Relaxed structures: Mg12Sc

The amount of Zn in Mg12Sc was varied, by putting it in place of one Mg atom (10-fold site) in cells of 52 and 13 atoms. In each cell the atoms and the lattice relaxed.

Mg12Sc (I4/mmm), relaxed in PBEsol:
{"group": "I4/mmm", "cell": {"a": 10.115, "c": 5.834}, "sites": [["Mg", "8f", 0.25, 0.25, 0.25], ["Mg", "8i", 0, 0.3483, 0], ["Mg", "8j", 0, 0.2089, 0.5], ["Sc", "2a", 0, 0, 0]]}

Zn substituting for Mg (10-fold site) in Mg12Sc (I4/mmm), 2.08% Zn, relaxed in r2SCAN:
{"group": "C2/m", "cell": {"a": 18.361, "b": 14.356, "c": 11.579, "beta": 128.8}, "sites": [["Mg", "2b", 0, 0.5, 0], ["Mg", "2c", 0, 0, 0.5], ["Mg", "2d", 0, 0.5, 0.5], ["Mg", "4e", 0.25, 0.25, 0], ["Mg", "4f", 0.25, 0.25, 0.5], ["Mg", "4i", 0.0008, 0.5, 0.7508], ["Mg", "4i", 0.0044, 0, 0.2463], ["Mg", "8j", 0.0744, 0.1717, 0.1952], ["Mg", "8j", 0.0747, 0.3253, 0.4504], ["Mg", "8j", 0.0751, 0.3253, 0.9502], ["Mg", "8j", 0.0756, 0.1727, 0.7035], ["Mg", "8j", 0.1423, 0.1027, 0.0225], ["Mg", "8j", 0.1454, 0.3958, 0.2705], ["Mg", "8j", 0.1458, 0.1041, 0.5201], ["Mg", "8j", 0.1473, 0.3962, 0.7719], ["Mg", "8j", 0.2499, 0.2495, 0.7501], ["Sc", "4i", 0.248, 0.5, 0.6211], ["Sc", "4i", 0.2497, 0.5, 0.1235], ["Zn", "2a", 0, 0, 0]]}

Zn substituting for Mg (10-fold site) in Mg12Sc (I4/mmm), 2.08% Zn, relaxed in PBEsol:
{"group": "C2/m", "cell": {"a": 18.317, "b": 14.306, "c": 11.562, "beta": 128.84}, "sites": [["Mg", "2b", 0, 0.5, 0], ["Mg", "2c", 0, 0, 0.5], ["Mg", "2d", 0, 0.5, 0.5], ["Mg", "4e", 0.25, 0.25, 0], ["Mg", "4f", 0.25, 0.25, 0.5], ["Mg", "4i", 0.0008, 0.5, 0.7508], ["Mg", "4i", 0.0045, 0, 0.2463], ["Mg", "8j", 0.0746, 0.1713, 0.195], ["Mg", "8j", 0.0749, 0.3254, 0.4506], ["Mg", "8j", 0.0753, 0.3254, 0.9504], ["Mg", "8j", 0.0758, 0.1724, 0.704], ["Mg", "8j", 0.1424, 0.1025, 0.0228], ["Mg", "8j", 0.1457, 0.396, 0.2707], ["Mg", "8j", 0.1459, 0.104, 0.5201], ["Mg", "8j", 0.1476, 0.3964, 0.7722], ["Mg", "8j", 0.2498, 0.2495, 0.7501], ["Sc", "4i", 0.2479, 0.5, 0.6209], ["Sc", "4i", 0.2498, 0.5, 0.1236], ["Zn", "2a", 0, 0, 0]]}

Zn substituting for Mg (10-fold site) in Mg12Sc (I4/mmm), 8.33% Zn, relaxed in r2SCAN:
{"group": "C2/m", "cell": {"a": 5.71, "b": 14.296, "c": 7.537, "beta": 110.99}, "sites": [["Mg", "2c", 0, 0, 0.5], ["Mg", "4e", 0.25, 0.25, 0], ["Mg", "8j", 0.0985, 0.3975, 0.2136], ["Mg", "8j", 0.1785, 0.1709, 0.3541], ["Sc", "2a", 0, 0, 0], ["Zn", "2d", 0, 0.5, 0.5]]}

Zn substituting for Mg (10-fold site) in Mg12Sc (I4/mmm), 8.33% Zn, relaxed in PBEsol:
{"group": "C2/m", "cell": {"a": 5.697, "b": 14.257, "c": 7.511, "beta": 110.99}, "sites": [["Mg", "2c", 0, 0, 0.5], ["Mg", "4e", 0.25, 0.25, 0], ["Mg", "8j", 0.098, 0.3977, 0.2133], ["Mg", "8j", 0.1785, 0.1705, 0.3538], ["Sc", "2a", 0, 0, 0], ["Zn", "2d", 0, 0.5, 0.5]]}
